Relaxed structures: amorphous SiO2/HfO2 with an oxide layer of 50% Mg and 50% Ta

Each slab has the added oxide between SiO2 below and HfO2 above. Learned potentials melted, quenched and relaxed it. DFT then relaxed only its middle, for up to 12 steps.

A slab (Hf24Mg4O110Si24Ta4), relaxed in r2SCAN:
166
Lattice="10.5 0 0 0 10.5 0 0 0 29" pbc="T T F"
O 7.251 0.693 5.329
O 4.544 0.043 5.413
O 0.292 7.362 5.36
O 9.718 9.804 5.445
O 1.915 9.595 5.485
O 3.735 7.748 5.554
O 5.562 2.706 5.803
O 0.119 4.393 5.778
Si 0.486 8.895 5.93
Si 3.477 9.357 5.935
Si 5.759 1.071 5.966
Si 8.717 0.44 6.061
O 9.642 1.796 6.06
O 4.323 5.068 6.06
Si 0.344 5.976 6.257
Si 3.5 6.407 6.516
Si 5.507 4.121 6.675
O 1.92 6.02 6.734
Si 10.071 3.192 6.772
O 6.832 5.11 6.807
O 9.479 6.137 7.186
O 8.721 3.647 7.537
O 8.28 10.356 7.533
O 5.866 0.78 7.563
O 0.529 8.757 7.564
O 3.595 9.379 7.564
Si 8.234 5.179 7.674
O 4.152 6.838 7.943
O 6.113 8.684 7.949
O 0.654 3.058 7.988
O 5.189 3.599 8.183
Si 6.819 10.139 8.216
Si 4.563 8.34 8.368
O 0.574 0.648 8.56
Si 0.458 9.596 8.936
O 8.109 5.636 9.212
Si 0.716 2.073 9.256
Si 5.3 4.241 9.669
O 5.645 5.849 9.726
O 9.601 9.246 9.788
O 7.124 10.292 9.79
O 4.229 8.527 9.948
O 1.678 9.18 9.939
O 2.069 2.241 10.084
O 9.912 2.138 10.208
Si 7.097 6.299 10.281
O 6.539 3.487 10.42
O 3.91 4.083 10.42
O 7.436 7.838 10.476
Si 8.165 9.284 10.532
Si 2.935 8.823 10.912
Si 2.767 3.232 11.186
Si 9.497 2.496 11.705
Si 7.428 3.876 11.733
O 9.092 4.078 11.703
O 1.714 4.219 11.825
O 7.161 5.604 11.758
O 3.373 10.095 11.868
O 2.541 7.684 11.985
O 7.943 2.089 12.125
O 8.304 9.734 12.06
O 3.563 2.25 12.222
Mg 1.517 6.028 12.227
O 0.032 1.771 12.712
O 6.559 3.722 13.141
Ta 3.803 0.72 13.319
Si 7.916 9.599 13.625
Mg 6.5 5.619 13.707
O 0.789 6.723 13.819
O 5.525 1.225 13.889
O 6.393 9.253 13.982
Mg 2.117 8.29 14.101
Ta 7.234 2.204 14.161
O 8.843 8.459 14.248
O 8.33 0.562 14.308
O 2.324 1.406 14.333
Ta 0.512 1.028 14.38
O 0.731 9.765 14.355
O 8.791 3.223 14.616
O 8.104 5.893 14.631
O 3.741 9.591 14.601
O 5.011 5.186 14.847
Si 8.449 7.277 15.28
Si 0.759 6.312 15.374
O 0.372 4.723 15.5
O 6.475 2.786 15.842
Si 9.776 3.601 15.844
O 2.203 6.98 15.817
Hf 5.367 9.201 15.778
O 0.03 2.064 15.946
O 9.942 7.128 16.086
O 7.054 7.778 16.066
O 3.381 3.151 16.181
Ta 4.993 4.008 16.23
O 4.724 7.865 17.137
O 5.411 0.025 17.292
O 9.091 3.609 17.304
O 5.224 5.332 17.651
O 1.27 8.522 17.835
O 1.446 0.778 17.878
O 8.511 0.919 17.923
O 1.356 3.31 17.913
O 1.183 5.992 17.888
O 8.362 6.051 17.941
Hf 2.856 7.271 17.91
O 8.388 8.528 18.006
Mg 6.738 1.819 18.062
Hf 2.997 2.22 18.077
O 4.998 2.751 18.058
Hf 6.688 7.205 18.101
Hf 10.244 2.002 18.218
Hf 10.073 7.375 18.291
O 3.279 8.821 19.256
Hf 4.957 10.007 19.33
O 6.955 3.419 19.369
Hf 8.499 4.639 19.36
Hf 1.409 4.697 19.391
Hf 1.453 9.891 19.35
Hf 8.399 9.992 19.364
Hf 5.14 4.346 19.459
O 6.419 8.663 19.451
O 3.187 3.575 19.582
O 3.12 6.117 19.639
O 3.285 0.838 19.722
O 10.122 3.465 19.679
O 10.18 8.825 19.718
O 6.616 0.72 19.805
O 10.217 0.776 19.849
O 6.586 5.96 19.814
O 10.147 6.052 19.877
O 1.427 4.902 21.481
O 4.927 4.9 21.479
O 8.424 4.902 21.482
O 4.925 10.149 21.479
O 1.428 10.153 21.478
O 8.424 10.152 21.476
O 1.427 2.179 21.674
O 4.926 2.176 21.674
O 8.425 2.178 21.673
O 1.425 7.427 21.672
O 4.926 7.424 21.673
O 8.425 7.427 21.673
Hf 3.175 1.062 21.965
Hf 6.675 1.062 21.964
Hf 10.176 1.064 21.96
Hf 3.174 6.311 21.962
Hf 6.675 6.311 21.964
Hf 10.175 6.313 21.965
Hf 1.427 3.647 23.064
Hf 4.927 3.646 23.062
Hf 8.426 3.647 23.064
Hf 1.427 8.897 23.061
Hf 4.926 8.895 23.063
Hf 8.426 8.898 23.06
O 3.176 4.938 23.435
O 6.673 4.938 23.436
O 10.175 4.941 23.437
O 3.175 10.188 23.436
O 6.676 10.188 23.435
O 10.175 10.19 23.43
O 3.176 2.497 23.491
O 6.676 2.497 23.49
O 10.176 2.499 23.488
O 3.175 7.747 23.487
O 6.676 7.747 23.489
O 10.176 7.75 23.488

A slab (Hf24Mg4O110Si24Ta4), relaxed in r2SCAN:
166
Lattice="10.5 0 0 0 10.5 0 0 0 29" pbc="T T F"
O 6.674 5.241 5.296
O 9.338 4.465 5.437
O 5.724 2.921 5.54
O 8.583 6.984 5.526
O 5.652 0.36 5.67
O 0.932 2.723 5.813
O 3.814 4.537 5.751
O 0.122 8.522 5.768
O 7.84 9.416 5.764
Si 8.158 5.497 5.926
O 5.369 8.294 5.916
O 1.144 0.239 6.011
Si 5.435 4.437 5.995
O 3.397 1.702 6.104
O 3.029 6.829 6.132
Si 9.041 8.372 6.182
Si 5.002 1.686 6.286
Si 6.322 9.556 6.33
Si 0.051 3.935 6.391
Si 1.845 1.586 6.513
O 1.177 5.092 6.613
Si 1.333 9.261 6.614
Si 2.759 5.348 6.714
Si 4.019 7.942 6.748
O 2.973 9.179 6.657
O 5.596 4.886 7.557
O 8.157 5.403 7.553
O 5.412 1.902 7.832
O 9.838 3.473 7.785
O 8.956 8.503 7.804
O 6.14 9.698 7.948
O 1.737 1.59 8.133
O 4.577 7.365 8.185
O 0.969 8.95 8.171
O 3.217 5.222 8.297
Si 8.679 4.283 8.604
Si 4.744 5.787 8.61
Si 9.995 9.21 8.816
O 9.903 0.354 8.866
O 7.448 3.324 9.062
Si 6.261 2.238 9.157
Si 0.61 1.372 9.335
Si 6.185 9.876 9.573
O 6.823 0.857 9.785
O 9.094 5.138 9.861
O 4.651 9.866 10.107
O 0.119 2.708 10.181
O 5.243 2.95 10.164
O 5.159 5.555 10.154
O 10.312 8.766 10.359
O 1.28 0.518 10.517
O 7.071 8.834 10.473
Si 5.492 4.236 11.105
Si 8.458 5.181 11.348
Si 0.925 9.617 11.254
O 2.485 9.121 11.425
Si 3.765 10.154 11.431
O 3.562 1.266 11.639
O 7.048 4.395 11.566
O 8.206 6.716 11.635
Si 0.043 3.121 11.768
Si 7.378 8.062 11.903
O 9.711 4.494 12.134
O 1.586 3.319 12.337
O 4.492 3.89 12.339
O 5.971 7.68 12.637
O 9.757 2.053 12.661
O 0.283 9.805 12.688
O 4.599 9.846 12.778
Ta 3.168 2.559 12.973
O 8.28 8.828 12.981
Si 5.004 8.55 13.617
O 8.039 0.686 13.952
O 2.471 1.09 14.056
Ta 9.662 9.398 14.205
Ta 8.939 2.5 14.385
O 7.483 3.581 14.396
O 3.899 7.71 14.384
O 3.458 3.451 14.716
O 0.168 7.988 14.69
O 5.901 9.121 14.912
O 10.45 3.498 15.038
Mg 2.054 7.504 14.969
O 0.12 0.423 15.082
O 5.602 1.61 15.158
Ta 6.858 0.294 15.387
Si 1.716 0.571 15.418
O 5.668 5.557 15.393
Hf 5.565 3.737 15.657
Hf 1.738 3.879 15.825
O 2.212 5.76 15.847
O 8.393 9.339 15.843
Mg 5.484 7.335 15.92
O 8.24 1.764 16.065
O 2.237 9.617 16.059
O 1.91 1.803 16.479
O 6.723 0.19 17.409
O 4.311 3.71 17.424
O 6.877 3.914 17.444
O 6.923 7.238 17.503
O 4.336 7.495 17.513
Mg 3.092 5.697 17.736
O 9.368 3.846 17.814
O 9.419 7.33 17.755
O 3.948 0.297 17.905
O 9.286 0.367 17.94
O 1.693 4.184 17.897
Hf 2.985 8.998 17.899
Hf 8.184 9.06 17.866
Hf 8.172 2.145 17.996
Hf 8.187 5.609 18.05
Mg 3.023 2.121 18.096
O 1.916 7.128 18.348
O 1.371 9.407 19.013
Hf 5.457 3.833 19.137
Hf 5.466 0.319 19.176
Hf 0.306 3.715 19.225
Hf 5.571 7.322 19.187
Hf 0.252 7.506 19.239
Hf 0.179 0.429 19.328
O 1.395 1.975 19.251
O 6.656 2.053 19.286
O 6.695 9.078 19.325
O 6.857 5.57 19.485
O 4.258 5.58 19.567
O 9.736 5.625 19.641
O 4.226 2.193 19.717
O 9.404 2.178 19.736
O 4.182 8.979 19.695
O 9.424 9.076 19.717
O 5.389 0.346 21.349
O 5.383 3.849 21.344
O 0.14 0.354 21.353
O 0.134 3.863 21.35
O 5.39 7.344 21.352
O 0.142 7.368 21.361
O 2.859 0.352 21.546
O 8.109 0.353 21.549
O 2.853 3.852 21.537
O 8.106 3.858 21.544
O 2.86 7.355 21.549
O 8.112 7.357 21.556
Hf 3.97 2.103 21.826
Hf 9.219 2.107 21.83
Hf 3.973 5.601 21.827
Hf 9.224 5.607 21.84
Hf 3.975 9.103 21.832
Hf 9.228 9.107 21.844
Hf 1.386 0.356 22.938
Hf 6.635 0.35 22.937
Hf 1.386 3.856 22.933
Hf 6.631 3.851 22.932
Hf 6.637 7.35 22.94
Hf 1.391 7.357 22.944
O 0.085 2.115 23.304
O 5.334 2.102 23.302
O 0.093 5.611 23.314
O 5.338 5.595 23.305
O 0.091 9.115 23.324
O 5.34 9.099 23.31
O 2.529 2.106 23.355
O 7.776 2.104 23.355
O 2.535 5.602 23.355
O 7.781 5.6 23.364
O 2.535 9.107 23.361
O 7.781 9.104 23.366

A slab (Hf24Mg4O110Si24Ta4), relaxed in r2SCAN:
166
Lattice="10.5 0 0 0 10.5 0 0 0 29" pbc="T T F"
O 9.456 5.36 5.359
O 6.75 5.894 5.381
O 4.896 7.964 5.355
O 4.37 0.25 5.656
O 1.628 4.806 5.742
O 0.571 7.324 5.655
O 4.18 5.397 5.813
O 2.514 9.02 5.757
Si 5.356 6.507 5.974
O 6.089 2.103 6.122
O 3.513 2.834 6.1
Si 0.357 5.767 6.095
Si 4.083 9.208 6.079
O 0.042 10.028 6.109
Si 8.049 5.33 6.186
Si 1.043 8.726 6.316
Si 3.06 4.377 6.414
Si 4.574 1.642 6.473
O 7.927 3.803 6.694
O 8.487 1.21 6.891
Si 7.349 2.369 7.103
Si 9.803 0.37 7.313
O 8.207 6.273 7.506
O 5.62 6.753 7.557
O 0.142 5.611 7.715
O 4.476 9.098 7.66
O 1.114 8.47 7.908
O 0.369 1.413 8.018
O 2.906 4.525 8.037
O 4.504 1.344 8.078
O 9.441 9.755 8.442
Si 4.758 7.742 8.494
O 6.78 2.412 8.639
Si 9.351 6.058 8.62
O 3.315 7.041 8.661
Si 0.017 8.71 9.066
Si 5.484 1.664 9.322
Si 3.042 5.575 9.256
O 9.649 7.433 9.38
Si 0.732 1.665 9.58
O 2.136 0.879 9.811
O 0.899 3.224 9.828
O 5.572 8.136 9.821
O 8.98 5.101 9.876
O 5.858 0.274 10.076
O 4.245 5.109 10.24
O 1.714 5.615 10.19
O 0.932 9.085 10.338
O 4.748 2.58 10.41
Si 5.231 9.439 10.738
Si 2.163 10.065 10.742
O 10.209 1.102 10.761
O 3.598 9.429 10.755
Si 1.309 4.264 10.993
Si 4.235 3.839 11.269
Si 9.136 5.315 11.498
O 2.646 3.679 11.759
O 0.031 4.555 11.928
O 9.241 6.875 11.919
O 1.606 0.019 12.226
Si 10.438 0.345 12.194
O 7.859 4.621 12.205
O 5.683 9.213 12.253
O 9.428 9.591 12.364
O 5.245 4.113 12.491
O 6.176 6.574 12.85
Si 6.49 5.022 12.999
Si 9.52 8.053 12.995
O 4.027 1.407 13.187
O 3.618 6.947 13.299
O 0.01 1.286 13.51
O 0.543 8.012 13.504
Ta 5.122 8.05 13.706
Hf 2.35 1.394 14.018
O 8.431 7.845 14.172
Mg 5.214 0.741 14.549
Hf 2.066 7.305 14.457
O 6.75 4.535 14.574
O 3.746 9.152 14.593
O 1.217 5.588 14.681
O 6.392 9.653 14.757
O 9.555 3.906 14.923
O 8.461 1.522 15.026
O 1.722 3.077 14.991
O 1.39 10.382 15.12
Si 0.613 4.256 15.344
O 5.859 7.331 15.315
Ta 10.036 0.538 15.444
Ta 7.837 3.255 15.532
O 3.504 1.188 15.807
Ta 7.516 8.487 15.75
O 6.218 2.027 15.916
O 9.306 9.431 15.912
O 2.494 7.713 16.398
Hf 2.866 9.774 16.497
Mg 3.325 3.088 16.605
Mg 5.742 5.882 16.626
O 3.932 4.966 16.777
O 0.571 4.432 16.935
O 10.473 1.437 16.971
O 7.65 6.895 16.954
O 7.896 3.965 17.247
O 7.228 9.71 17.335
Hf 6.019 0.99 17.651
O 4.526 10.002 17.652
O 1.463 9.937 17.943
Hf 3.096 6.42 17.954
O 4.983 7.111 17.99
O 4.857 2.521 18.291
O 2.112 2.843 18.308
O 1.125 6.472 18.511
O 7.645 1.605 18.623
Hf 0.867 1.171 18.82
Hf 0.826 4.538 18.869
Hf 8.019 6.614 18.895
O 9.363 8.143 19.004
Hf 8.182 3.422 19.242
Mg 0.95 8.326 19.228
Hf 4.886 8.703 19.211
Hf 8.108 9.707 19.207
O 10.092 2.835 19.262
O 3.015 8.051 19.328
O 6.781 5.072 19.543
O 2.87 4.875 19.608
O 9.495 5.265 19.617
O 6.804 8.013 19.552
O 9.845 0.153 19.721
Hf 3.621 2.817 19.682
O 6.135 10.46 19.699
O 2.757 0.976 19.814
O 1.052 3.99 21.318
O 4.559 3.99 21.32
O 8.053 3.987 21.321
O 1.052 9.239 21.317
O 4.562 9.239 21.319
O 8.053 9.238 21.322
O 1.051 1.263 21.51
O 4.554 1.264 21.512
O 8.051 1.262 21.518
O 1.054 6.514 21.51
O 4.556 6.514 21.513
O 8.054 6.513 21.515
Hf 6.303 0.147 21.807
Hf 9.801 0.148 21.804
Hf 2.804 0.15 21.801
Hf 2.804 5.4 21.801
Hf 6.305 5.397 21.805
Hf 9.803 5.399 21.803
Hf 1.053 2.734 22.899
Hf 4.554 2.734 22.902
Hf 8.052 2.733 22.905
Hf 1.055 7.984 22.9
Hf 4.557 7.984 22.902
Hf 8.056 7.983 22.904
O 2.801 1.586 23.325
O 6.3 1.583 23.332
O 9.804 1.585 23.329
O 2.802 4.026 23.271
O 6.303 4.024 23.279
O 9.802 4.026 23.276
O 2.804 6.836 23.327
O 6.305 6.833 23.331
O 9.807 6.835 23.328
O 2.805 9.276 23.27
O 6.304 9.274 23.28
O 9.804 9.276 23.277

A slab (Hf24Mg4O110Si24Ta4), relaxed in r2SCAN:
166
Lattice="10.5 0 0 0 10.5 0 0 0 29" pbc="T T F"
O 3.771 7.743 5.346
O 9.585 5.311 5.45
O 9.933 0.17 5.624
O 9.465 2.635 5.573
O 1.26 6.575 5.623
O 5.697 9.625 5.627
O 1.648 9.165 5.724
O 7.476 1.032 5.987
Si 2.315 7.725 6.042
O 9.752 8.157 6.003
O 6.062 6.858 6.117
Si 5.131 8.196 6.133
Si 10.224 6.617 6.188
Si 9.016 1.282 6.34
O 4.958 1.707 6.323
Si 0.182 9.459 6.34
Si 6.038 0.501 6.449
Si 9.757 3.975 6.378
O 5.662 4.224 6.692
O 0.708 3.971 7.095
Si 4.71 3.021 7.261
O 3.136 3.356 7.289
Si 5.891 5.716 7.291
O 8.655 4.036 7.566
O 2.402 7.455 7.652
O 4.741 8.423 7.704
O 9.818 6.382 7.759
O 0.458 9.829 7.916
O 6.136 0.165 8.009
O 9.345 1.273 7.961
Si 1.774 3.389 8.16
O 4.539 5.926 8.183
O 7.151 5.95 8.28
Si 8.667 5.42 8.4
Si 3.788 7.325 8.459
O 1.317 1.88 8.591
Si 0.189 0.711 8.75
O 5.104 2.772 8.806
O 1.937 4.2 9.541
Si 5.945 0.023 9.631
O 8.648 7.694 9.837
O 3.37 7.817 9.923
O 4.393 10.204 9.918
O 9.094 5.223 9.987
O 10.439 0.521 10.324
Si 5.355 2.74 10.373
O 6.786 9.328 10.373
O 6.217 1.373 10.527
O 6.026 6.792 10.625
O 3.877 5.38 10.733
Si 7.254 7.83 10.708
Si 3.542 9.159 10.786
O 6.11 4.068 10.902
Si 2.835 4.179 10.898
Si 9.3 6.574 10.861
O 3.801 2.74 11.004
O 2.199 9.991 11.119
Si 5.37 5.476 11.389
O 0.221 6.664 11.6
Si 0.718 10.438 11.618
O 8.109 7.049 12.014
O 10.418 9.133 12.081
O 4.235 8.666 12.169
O 2.092 4.087 12.291
Mg 2.501 2.232 12.67
O 0.938 0.999 12.84
Si 0.427 7.782 12.809
O 5.244 5.567 12.952
O 1.972 8.016 13.267
Si 3.495 8.543 13.614
O 6.455 0.327 13.775
O 3.776 2.211 14.099
Mg 3.726 5.532 14.136
Mg 8.073 6.752 14.094
O 10.071 7.364 14.085
O 9.104 10.236 14.069
O 3.725 10.008 14.266
O 9.889 3.019 14.517
O 7.614 4.885 14.743
O 3.992 7.424 14.651
Ta 5.064 0.825 14.793
Hf 10.433 1.135 14.826
O 6.797 8.133 14.953
O 2.224 4.67 15.299
Ta 7.782 9.822 15.315
O 5.503 2.622 15.769
Hf 0.249 4.217 15.785
O 4.958 5.334 15.79
O 1.32 9.936 15.77
O 1.382 2.246 15.886
Hf 3.204 2.996 15.93
Mg 0.201 8.113 15.869
Ta 6.547 4.33 16.068
O 8.913 0.963 16.213
O 6.19 0.187 16.277
O 9.796 5.923 16.338
O 8.875 8.68 16.325
Hf 5.161 7.369 16.438
O 3.631 0.947 16.563
Si 2.633 10.123 16.739
O 3.799 8.95 16.804
O 7.066 5.65 17.37
O 7.142 3.074 17.649
O 10.237 3.4 17.578
O 6.787 8.233 17.739
O 3.971 3.247 17.788
Hf 8.771 6.999 17.782
O 0.151 7.848 17.859
O 4.137 6.887 18.038
Hf 5.492 1.587 18.063
Hf 8.986 1.73 18.121
O 2.157 9.99 18.302
O 7.366 0.566 18.691
O 10.212 0.467 18.818
O 1.814 5.368 18.873
O 5.065 10.279 18.924
Hf 3.687 8.593 19.016
O 8.957 5.532 19.224
Hf 0.38 9.188 19.261
Ta 6.867 9.287 19.314
Hf 0.284 4.26 19.373
Hf 3.516 4.43 19.361
Hf 7.131 4.359 19.362
O 5.397 5.151 19.588
O 8.718 8.422 19.566
O 5.596 2.573 19.766
O 8.875 2.914 19.806
O 1.894 3.034 19.841
O 1.974 8.051 19.894
O 5.493 8.085 19.921
O 0.158 4.019 21.445
O 3.664 4.018 21.439
O 7.162 4.019 21.442
O 0.163 9.27 21.455
O 3.665 9.271 21.455
O 7.167 9.273 21.457
O 0.162 1.492 21.643
O 3.663 1.491 21.642
O 7.163 1.491 21.65
O 0.164 6.744 21.643
O 3.664 6.744 21.638
O 7.163 6.746 21.644
Hf 1.913 2.608 21.925
Hf 5.413 2.607 21.927
Hf 8.912 2.61 21.931
Hf 1.914 7.861 21.936
Hf 5.413 7.862 21.935
Hf 8.914 7.862 21.937
Hf 0.163 0.026 23.038
Hf 3.662 0.025 23.039
Hf 7.163 0.023 23.042
Hf 0.163 5.272 23.029
Hf 3.663 5.271 23.024
Hf 7.161 5.271 23.027
O 1.914 3.979 23.395
O 5.412 3.977 23.396
O 8.909 3.979 23.402
O 1.913 9.232 23.409
O 5.414 9.229 23.411
O 8.916 9.231 23.413
O 1.913 1.175 23.46
O 5.41 1.172 23.463
O 8.914 1.174 23.464
O 1.915 6.42 23.457
O 5.411 6.418 23.456
O 8.913 6.419 23.457

A slab (Hf24Mg4O110Si24Ta4), relaxed in r2SCAN:
166
Lattice="10.5 0 0 0 10.5 0 0 0 29" pbc="T T F"
O 0.125 0.099 5.225
O 0.422 7.996 5.282
O 2.744 9.601 5.432
O 8.546 9.056 5.529
O 8.246 1.367 5.649
Si 1.164 9.407 5.691
O 7.656 3.997 5.834
O 8.871 6.288 5.792
Si 9.131 0.048 5.932
Si 9.46 7.758 6.012
O 4.395 0.877 6.382
O 6.388 6.367 6.369
O 4.925 8.612 6.447
Si 7.792 2.586 6.639
Si 7.702 5.45 6.568
Si 3.871 9.848 6.617
O 3.899 6.18 7.089
Si 5.206 7.167 7.13
O 3.931 3.467 7.193
O 6.352 2.299 7.293
O 1.158 9.436 7.302
Si 4.771 2.083 7.425
O 9.624 7.905 7.648
O 9.299 10.493 7.561
O 8.867 2.793 7.85
Si 3.706 4.853 8.025
Si 10.282 9.322 8.109
O 7.91 5.144 8.174
O 3.472 9.816 8.205
O 2.251 5.004 8.724
O 5.641 7.363 8.695
O 4.45 1.598 8.938
Si 8.786 3.986 8.961
O 4.794 4.967 9.215
O 10.185 4.682 9.358
Si 3.944 0.185 9.49
O 10.465 9.291 9.73
Si 1.236 4.436 9.85
Si 5.257 6.365 9.951
O 7.853 9.52 10.032
O 8.082 3.283 10.25
O 5.21 9.946 10.182
O 1.34 2.945 10.338
O 2.819 0.423 10.644
O 9.539 0.976 10.648
Si 9.295 9.819 10.715
O 6.54 5.907 10.867
O 4.195 7.04 10.933
Si 6.596 10.029 10.937
O 1.672 5.439 11.108
Si 8.305 1.977 11.157
O 6.983 1.083 11.319
Mg 2.449 7.636 11.433
Mg 0.728 1.754 11.622
O 5.357 3.869 12.11
Si 3.143 0.268 12.282
Si 6.301 5.197 12.308
O 0.733 7.753 12.311
O 6.602 9.079 12.275
O 9.163 9.517 12.289
O 3.54 9.235 12.411
O 9.047 2.457 12.522
Si 1.696 4.87 12.643
O 4.151 1.488 12.752
O 2.73 3.645 12.832
O 0.141 4.396 12.892
O 7.812 4.788 12.94
O 1.661 0.599 12.973
Si 4.274 3.117 13.111
Mg 4.976 8.113 13.136
Si 9.138 3.893 13.299
O 5.745 6.255 13.399
Si 7.933 9.187 13.36
O 2.127 6.084 13.62
Si 1.096 7.397 13.818
O 8.079 7.84 14.203
O 7.571 10.46 14.264
O 1.862 8.636 14.48
O 4.807 3.546 14.553
O 5.157 9.194 14.82
O 9.17 3.725 14.873
Mg 6.993 6.011 14.89
O 10.469 6.846 14.915
Ta 1.129 10.432 14.901
O 9.983 9.622 15.233
O 0.795 1.715 15.517
O 6.065 1.624 15.806
Ta 6.272 10.246 15.765
Hf 10.086 4.978 16.064
O 8.469 6.237 16.156
Ta 9.326 8.057 16.201
O 3.401 2.46 16.368
O 2.18 10.242 16.382
Ta 5.128 3.142 16.493
O 6.4 4.748 16.509
O 1.47 5.141 16.491
O 7.661 9.019 16.507
Hf 1.79 1.878 17.313
O 0.324 8.138 17.41
O 5.597 10.084 17.621
O 4.075 4.495 17.824
O 9.287 4.459 17.827
Hf 7.446 5.613 18.116
O 0.502 0.549 18.182
Hf 2.395 5.54 18.163
O 3.036 7.501 18.184
O 8.625 7.489 18.19
O 5.411 2.298 18.312
Hf 1.977 9.357 18.345
O 3.028 0.62 18.427
O 8.148 0.334 18.462
O 6.098 7.144 18.476
O 1.333 3.43 18.621
Hf 7.244 9.089 18.622
Hf 4.713 0.549 19.421
O 6.63 4.471 19.43
O 0.871 5.902 19.473
Hf 9.7 0.395 19.62
Hf 4.812 3.877 19.64
Hf 10.168 4.086 19.649
Hf 10.075 7.478 19.665
Hf 4.563 7.625 19.662
O 0.697 9.143 19.853
O 3.392 9.277 20.027
O 5.845 9.305 20.009
O 9.264 2.325 20.104
O 3.726 5.707 20.079
O 8.876 5.736 20.119
O 8.685 9.08 20.196
O 3.81 2.231 20.251
O 4.779 0.488 21.786
O 10.031 0.49 21.797
O 4.779 3.995 21.791
O 10.03 3.992 21.799
O 4.778 7.488 21.788
O 10.031 7.487 21.797
O 2.252 0.488 21.984
O 7.503 0.489 21.987
O 2.249 3.992 21.978
O 7.504 3.99 21.988
O 2.248 7.486 21.984
O 7.503 7.49 21.99
Hf 3.368 2.241 22.265
Hf 8.621 2.239 22.278
Hf 3.369 5.74 22.27
Hf 8.621 5.742 22.282
Hf 3.366 9.238 22.267
Hf 8.619 9.24 22.28
Hf 0.786 0.488 23.378
Hf 6.029 0.488 23.372
Hf 0.787 3.989 23.379
Hf 6.033 3.99 23.375
Hf 0.784 7.487 23.382
Hf 6.028 7.489 23.376
O 4.736 2.24 23.74
O 4.734 5.748 23.749
O 4.735 9.241 23.741
O 1.933 2.242 23.795
O 7.177 2.239 23.799
O 9.99 2.24 23.752
O 1.933 5.735 23.802
O 7.176 5.738 23.803
O 9.988 5.745 23.758
O 1.934 9.236 23.801
O 7.177 9.24 23.803
O 9.992 9.241 23.751
